Relaxed structures from a DFT study of O3 adsorbed on chlorinated rutile TiO2(110), with 2.6 terminal Cl and 2.6 bridging Cl per nm²

They can include metastable forms and reference structures, such as a clean host or a free molecule. Learned potentials proposed many of the starting structures, and made any amorphous part.

A slab (Cl6H12O78Ti36), relaxed in r2SCAN+rVV10 with the first 54 atoms held:
132
Lattice="10.9719 0 0 3.3121 10.4601 0 0 0 28" pbc="T T F"
H 0.694 0.504 5
H 3.074 2.247 5
H 5.455 3.991 5
H 7.835 5.734 5
H 10.216 7.477 5
H 12.597 9.221 5
H 6.2 1.511 5.433
O 2.484 1.582 5.391
O 4.865 3.325 5.391
H 8.581 3.255 5.433
H 10.962 4.998 5.433
O 7.245 5.068 5.391
H 2.371 6.741 5.433
O 9.626 6.812 5.391
H 4.751 8.485 5.433
O 12.007 8.555 5.391
H 7.132 10.228 5.433
O 3.415 10.299 5.391
O 6.676 0.872 6.001
O 9.057 2.615 6.001
O 11.438 4.358 6.001
O 2.846 6.102 6.001
O 5.227 7.845 6.001
O 7.608 9.588 6.001
Ti 0 0 7.27
Ti 5.486 0 7.27
O 9.032 0.152 7.27
O 4.321 1.591 7.27
Ti 2.381 1.743 7.27
Ti 7.867 1.743 7.27
O 11.413 1.895 7.27
O 6.701 3.335 7.27
Ti 4.761 3.487 7.27
Ti 10.247 3.487 7.27
O 2.821 3.639 7.27
O 9.082 5.078 7.27
Ti 1.656 5.23 7.27
Ti 7.142 5.23 7.27
O 5.202 5.382 7.27
O 11.463 6.821 7.27
Ti 4.037 6.973 7.27
Ti 9.523 6.973 7.27
O 7.583 7.125 7.27
O 2.871 8.565 7.27
Ti 6.417 8.717 7.27
Ti 11.903 8.717 7.27
O 9.963 8.869 7.27
O 5.252 10.308 7.27
O 6.676 0.872 8.538
O 9.057 2.615 8.538
O 11.438 4.358 8.538
O 2.846 6.102 8.538
O 5.227 7.845 8.538
O 7.608 9.588 8.538
O 0.028 0.002 9.271
O 2.411 1.742 9.303
O 4.763 3.458 9.295
O 7.162 5.218 9.277
O 9.548 6.973 9.285
O 11.912 8.707 9.277
Ti 5.908 4.311 10.445
Ti 13.108 9.578 10.379
O 8.627 0.712 10.536
Ti 1.286 0.921 10.502
O 10.998 2.454 10.541
Ti 9.07 2.626 10.546
O 7.137 2.753 10.541
O 2.416 4.202 10.541
O 9.505 4.491 10.537
O 4.801 5.947 10.527
Ti 2.857 6.098 10.549
Ti 8.366 6.123 10.479
O 11.895 6.247 10.531
O 7.181 7.689 10.53
O 3.299 7.991 10.533
O 9.564 9.439 10.546
Ti 7.61 9.591 10.525
O 5.688 9.731 10.54
Ti 6.695 0.851 10.567
O 4.762 1.009 10.567
Ti 11.465 4.346 10.593
Ti 5.236 7.833 10.646
Ti 10.678 7.786 10.616
Ti 3.597 2.619 10.727
O 2.385 1.724 11.85
O 4.801 3.499 11.837
O 7.169 5.218 11.776
O 9.532 6.959 11.813
O 11.924 8.715 11.804
O 3.313 10.445 11.784
O 11.461 4.371 12.505
O 2.852 6.087 12.495
O 5.237 7.84 12.541
O 7.606 9.57 12.509
O 6.696 0.885 12.573
O 9.06 2.612 12.562
Ti 7.166 5.23 13.543
Ti 11.892 8.735 13.629
Ti 3.32 10.448 13.571
Ti 7.878 1.773 13.67
O 9.038 0.156 13.79
O 11.408 1.867 13.821
O 9.078 5.078 13.85
O 5.263 5.398 13.794
Ti 3.953 6.875 13.788
O 7.575 7.087 13.841
O 2.873 8.566 13.793
Ti 6.47 8.744 13.818
O 9.986 8.862 13.836
O 5.218 10.279 13.828
O 4.345 1.604 13.879
O 6.751 3.349 13.852
O 2.855 3.606 13.87
Ti 10.4 3.586 13.853
O 11.47 6.864 13.886
Ti 8.683 10.403 13.876
Ti 2.367 1.735 14.04
Ti 4.776 3.505 14.024
Ti 1.689 5.244 13.97
Ti 9.532 6.968 14.062
O 11.473 4.369 15.036
O 2.875 6.111 15.016
O 7.585 9.566 14.998
Cl 9.125 2.623 15.644
Cl 6.693 0.769 15.654
Cl 5.227 7.83 15.666
O 12.181 8.866 15.899
O 13.956 10.168 15.957
Cl 2.273 1.631 16.245
Cl 4.903 3.69 16.231
Cl 9.463 6.973 16.273
O 13.107 9.452 16.558

A slab (Cl6H12O78Ti36), relaxed in r2SCAN+rVV10 with the first 54 atoms held:
132
Lattice="10.9719 0 0 3.3121 10.4601 0 0 0 28" pbc="T T F"
H 0.694 0.504 5
H 3.074 2.247 5
H 5.455 3.991 5
H 7.835 5.734 5
H 10.216 7.477 5
H 12.597 9.221 5
H 6.2 1.511 5.433
O 2.484 1.582 5.391
O 4.865 3.325 5.391
H 8.581 3.255 5.433
H 10.962 4.998 5.433
O 7.245 5.068 5.391
H 2.371 6.741 5.433
O 9.626 6.812 5.391
H 4.751 8.485 5.433
O 12.007 8.555 5.391
H 7.132 10.228 5.433
O 3.415 10.299 5.391
O 6.676 0.872 6.001
O 9.057 2.615 6.001
O 11.438 4.358 6.001
O 2.846 6.102 6.001
O 5.227 7.845 6.001
O 7.608 9.588 6.001
Ti 0 0 7.27
Ti 5.486 0 7.27
O 9.032 0.152 7.27
O 4.321 1.591 7.27
Ti 2.381 1.743 7.27
Ti 7.867 1.743 7.27
O 11.413 1.895 7.27
O 6.701 3.335 7.27
Ti 4.761 3.487 7.27
Ti 10.247 3.487 7.27
O 2.821 3.639 7.27
O 9.082 5.078 7.27
Ti 1.656 5.23 7.27
Ti 7.142 5.23 7.27
O 5.202 5.382 7.27
O 11.463 6.821 7.27
Ti 4.037 6.973 7.27
Ti 9.523 6.973 7.27
O 7.583 7.125 7.27
O 2.871 8.565 7.27
Ti 6.417 8.717 7.27
Ti 11.903 8.717 7.27
O 9.963 8.869 7.27
O 5.252 10.308 7.27
O 6.676 0.872 8.538
O 9.057 2.615 8.538
O 11.438 4.358 8.538
O 2.846 6.102 8.538
O 5.227 7.845 8.538
O 7.608 9.588 8.538
O 2.419 1.745 9.296
O 4.764 3.457 9.293
O 7.165 5.218 9.274
O 9.556 6.976 9.295
O 11.903 8.699 9.287
O 3.336 10.455 9.27
Ti 8.363 6.112 10.446
Ti 13.1 9.568 10.393
O 8.628 0.711 10.531
Ti 1.289 0.917 10.477
O 10.999 2.453 10.532
O 7.138 2.752 10.542
O 2.418 4.202 10.539
Ti 5.899 4.305 10.455
O 9.505 4.492 10.541
O 4.802 5.946 10.523
O 11.893 6.247 10.539
O 7.184 7.687 10.527
O 3.3 7.991 10.53
O 9.567 9.437 10.55
Ti 7.615 9.582 10.53
O 5.689 9.73 10.536
Ti 6.692 0.856 10.571
O 4.765 1.008 10.569
Ti 9.073 2.618 10.551
Ti 11.464 4.345 10.594
Ti 2.858 6.094 10.552
Ti 5.237 7.832 10.644
Ti 10.706 7.807 10.636
Ti 3.593 2.614 10.73
O 2.38 1.72 11.839
O 4.8 3.498 11.835
O 7.166 5.218 11.768
O 9.528 6.962 11.832
O 11.934 8.718 11.83
O 3.312 10.45 11.766
O 11.467 4.358 12.5
O 2.859 6.092 12.492
O 5.238 7.837 12.537
O 7.609 9.568 12.505
O 6.711 0.879 12.577
O 9.066 2.594 12.562
Ti 7.153 5.215 13.535
Ti 3.325 10.448 13.532
Ti 7.9 1.745 13.686
Ti 11.898 8.704 13.715
O 9.069 0.153 13.846
O 11.412 1.865 13.819
O 6.748 3.342 13.847
O 9.079 5.07 13.814
O 5.259 5.39 13.794
O 11.462 6.848 13.849
Ti 3.951 6.894 13.792
O 7.571 7.081 13.819
O 2.901 8.585 13.819
Ti 6.473 8.743 13.817
O 9.991 8.864 13.815
O 5.223 10.277 13.815
O 4.341 1.599 13.873
O 2.856 3.599 13.868
Ti 10.401 3.574 13.858
Ti 9.526 6.953 13.899
Ti 8.692 10.401 13.879
Ti 2.37 1.72 14.04
Ti 4.791 3.498 14.034
Ti 1.711 5.212 13.956
O 11.475 4.373 15.031
O 2.876 6.104 15.01
O 7.591 9.558 14.996
Cl 6.677 0.788 15.646
Cl 9.113 2.648 15.642
Cl 5.238 7.822 15.661
O 12.156 8.968 15.883
Cl 2.251 1.599 16.245
Cl 4.887 3.686 16.239
Cl 9.392 6.971 16.216
O 11.857 6.94 16.658
O 12.189 8.104 16.895

A slab (Cl6H12O78Ti36), relaxed in r2SCAN+rVV10 with the first 54 atoms held:
132
Lattice="10.9719 0 0 3.3121 10.4601 0 0 0 28" pbc="T T F"
H 0.694 0.504 5
H 3.074 2.247 5
H 5.455 3.991 5
H 7.835 5.734 5
H 10.216 7.477 5
H 12.597 9.221 5
H 6.2 1.511 5.433
O 2.484 1.582 5.391
O 4.865 3.325 5.391
H 8.581 3.255 5.433
H 10.962 4.998 5.433
O 7.245 5.068 5.391
H 2.371 6.741 5.433
O 9.626 6.812 5.391
H 4.751 8.485 5.433
O 12.007 8.555 5.391
H 7.132 10.228 5.433
O 3.415 10.299 5.391
O 6.676 0.872 6.001
O 9.057 2.615 6.001
O 11.438 4.358 6.001
O 2.846 6.102 6.001
O 5.227 7.845 6.001
O 7.608 9.588 6.001
Ti 0 0 7.27
Ti 5.486 0 7.27
O 9.032 0.152 7.27
O 4.321 1.591 7.27
Ti 2.381 1.743 7.27
Ti 7.867 1.743 7.27
O 11.413 1.895 7.27
O 6.701 3.335 7.27
Ti 4.761 3.487 7.27
Ti 10.247 3.487 7.27
O 2.821 3.639 7.27
O 9.082 5.078 7.27
Ti 1.656 5.23 7.27
Ti 7.142 5.23 7.27
O 5.202 5.382 7.27
O 11.463 6.821 7.27
Ti 4.037 6.973 7.27
Ti 9.523 6.973 7.27
O 7.583 7.125 7.27
O 2.871 8.565 7.27
Ti 6.417 8.717 7.27
Ti 11.903 8.717 7.27
O 9.963 8.869 7.27
O 5.252 10.308 7.27
O 6.676 0.872 8.538
O 9.057 2.615 8.538
O 11.438 4.358 8.538
O 2.846 6.102 8.538
O 5.227 7.845 8.538
O 7.608 9.588 8.538
O 0.033 0.009 9.274
O 2.406 1.743 9.31
O 4.763 3.457 9.295
O 7.163 5.217 9.279
O 9.541 6.966 9.279
O 11.915 8.711 9.274
Ti 5.909 4.313 10.442
Ti 13.123 9.587 10.373
O 8.627 0.711 10.539
Ti 1.291 0.923 10.523
O 7.138 2.752 10.547
O 2.416 4.203 10.545
O 9.505 4.49 10.543
O 4.797 5.945 10.521
Ti 8.358 6.122 10.497
O 11.892 6.246 10.525
O 7.184 7.69 10.526
O 3.296 7.993 10.526
O 9.564 9.438 10.539
Ti 7.609 9.595 10.531
O 5.688 9.734 10.538
Ti 6.695 0.848 10.569
O 4.763 1.012 10.565
O 10.998 2.455 10.55
Ti 9.068 2.626 10.552
Ti 11.464 4.344 10.593
Ti 2.855 6.099 10.558
Ti 5.235 7.832 10.631
Ti 10.667 7.776 10.578
Ti 3.6 2.622 10.725
O 4.802 3.503 11.838
O 7.168 5.22 11.78
O 9.537 6.96 11.805
O 11.919 8.711 11.784
O 3.308 10.441 11.803
O 2.391 1.725 11.858
O 11.468 4.376 12.512
O 2.846 6.101 12.498
O 5.236 7.836 12.513
O 7.606 9.578 12.505
O 6.687 0.875 12.58
O 9.064 2.603 12.571
Ti 7.166 5.231 13.552
Ti 11.882 8.734 13.564
Ti 3.322 10.451 13.607
Ti 7.878 1.755 13.673
O 9.014 0.134 13.812
O 11.415 1.872 13.835
O 5.271 5.411 13.8
Ti 3.94 6.911 13.797
O 2.837 8.568 13.834
Ti 6.469 8.728 13.8
O 9.976 8.858 13.838
O 5.211 10.285 13.847
O 4.351 1.608 13.878
O 6.757 3.349 13.851
O 2.864 3.617 13.869
Ti 10.404 3.592 13.854
O 9.083 5.076 13.866
O 11.476 6.87 13.898
O 7.58 7.085 13.854
Ti 8.67 10.404 13.897
Ti 2.377 1.738 14.043
Ti 4.786 3.521 14.021
Ti 1.704 5.245 13.98
Ti 9.547 6.971 14.08
O 11.481 4.374 15.04
O 2.903 6.119 15.03
O 7.547 9.551 15.005
O 5.225 7.834 15.115
Cl 6.68 0.766 15.656
Cl 9.136 2.595 15.653
Cl 2.361 1.681 16.249
Cl 4.931 3.713 16.23
Cl 9.496 6.993 16.292
Cl 13.913 10.261 16.342
O 4.991 8.431 16.479
O 3.774 8.524 16.763

A slab (Cl6H12O78Ti36), relaxed in r2SCAN+rVV10 with the first 54 atoms held:
132
Lattice="10.9719 0 0 3.3121 10.4601 0 0 0 28" pbc="T T F"
H 0.694 0.504 5
H 3.074 2.247 5
H 5.455 3.991 5
H 7.835 5.734 5
H 10.216 7.477 5
H 12.597 9.221 5
H 6.2 1.511 5.433
O 2.484 1.582 5.391
O 4.865 3.325 5.391
H 8.581 3.255 5.433
H 10.962 4.998 5.433
O 7.245 5.068 5.391
H 2.371 6.741 5.433
O 9.626 6.812 5.391
H 4.751 8.485 5.433
O 12.007 8.555 5.391
H 7.132 10.228 5.433
O 3.415 10.299 5.391
O 6.676 0.872 6.001
O 9.057 2.615 6.001
O 11.438 4.358 6.001
O 2.846 6.102 6.001
O 5.227 7.845 6.001
O 7.608 9.588 6.001
Ti 0 0 7.27
Ti 5.486 0 7.27
O 9.032 0.152 7.27
O 4.321 1.591 7.27
Ti 2.381 1.743 7.27
Ti 7.867 1.743 7.27
O 11.413 1.895 7.27
O 6.701 3.335 7.27
Ti 4.761 3.487 7.27
Ti 10.247 3.487 7.27
O 2.821 3.639 7.27
O 9.082 5.078 7.27
Ti 1.656 5.23 7.27
Ti 7.142 5.23 7.27
O 5.202 5.382 7.27
O 11.463 6.821 7.27
Ti 4.037 6.973 7.27
Ti 9.523 6.973 7.27
O 7.583 7.125 7.27
O 2.871 8.565 7.27
Ti 6.417 8.717 7.27
Ti 11.903 8.717 7.27
O 9.963 8.869 7.27
O 5.252 10.308 7.27
O 6.676 0.872 8.538
O 9.057 2.615 8.538
O 11.438 4.358 8.538
O 2.846 6.102 8.538
O 5.227 7.845 8.538
O 7.608 9.588 8.538
O 2.418 1.745 9.298
O 4.763 3.457 9.294
O 7.164 5.218 9.276
O 9.552 6.974 9.292
O 11.905 8.701 9.28
O 3.339 10.459 9.268
Ti 5.907 4.307 10.447
Ti 13.101 9.566 10.376
O 8.628 0.71 10.531
Ti 1.291 0.923 10.482
O 10.999 2.454 10.536
Ti 9.071 2.619 10.549
O 7.138 2.752 10.544
O 2.417 4.203 10.542
O 9.504 4.489 10.541
O 4.801 5.946 10.525
Ti 8.365 6.119 10.467
O 11.895 6.247 10.536
O 7.182 7.688 10.53
O 3.299 7.992 10.53
O 9.566 9.438 10.549
Ti 7.61 9.588 10.529
O 5.688 9.732 10.538
Ti 6.695 0.85 10.571
O 4.765 1.009 10.571
Ti 11.462 4.346 10.593
Ti 2.858 6.094 10.551
Ti 5.236 7.831 10.646
Ti 10.685 7.791 10.634
Ti 3.598 2.619 10.733
O 2.382 1.722 11.842
O 4.801 3.5 11.836
O 7.164 5.217 11.771
O 9.531 6.957 11.823
O 11.931 8.72 11.819
O 3.309 10.45 11.766
O 11.462 4.367 12.503
O 2.854 6.097 12.496
O 5.236 7.837 12.538
O 7.608 9.571 12.507
O 6.715 0.875 12.582
O 9.064 2.593 12.567
Ti 7.153 5.225 13.538
Ti 3.327 10.452 13.53
Ti 7.892 1.758 13.691
Ti 11.874 8.729 13.667
O 11.412 1.868 13.818
O 9.076 5.072 13.828
O 5.258 5.394 13.798
Ti 3.935 6.909 13.796
O 7.572 7.084 13.82
O 2.897 8.587 13.823
Ti 6.475 8.738 13.816
O 9.984 8.858 13.827
O 5.221 10.279 13.814
O 9.069 0.148 13.863
O 4.343 1.602 13.877
O 6.747 3.343 13.851
O 2.854 3.603 13.87
Ti 10.399 3.577 13.858
O 11.467 6.859 13.885
Ti 8.681 10.412 13.879
Ti 2.37 1.723 14.041
Ti 4.785 3.514 14.035
Ti 1.701 5.221 13.957
Ti 9.527 6.949 14.01
O 11.474 4.373 15.033
O 2.867 6.111 15.018
O 7.586 9.562 14.996
Cl 9.114 2.647 15.646
Cl 6.688 0.769 15.655
Cl 5.237 7.825 15.664
O 12.207 8.864 15.883
Cl 2.249 1.601 16.245
Cl 4.889 3.683 16.241
Cl 9.397 6.954 16.248
O 12.214 7.731 16.54
O 12.623 7.782 17.694
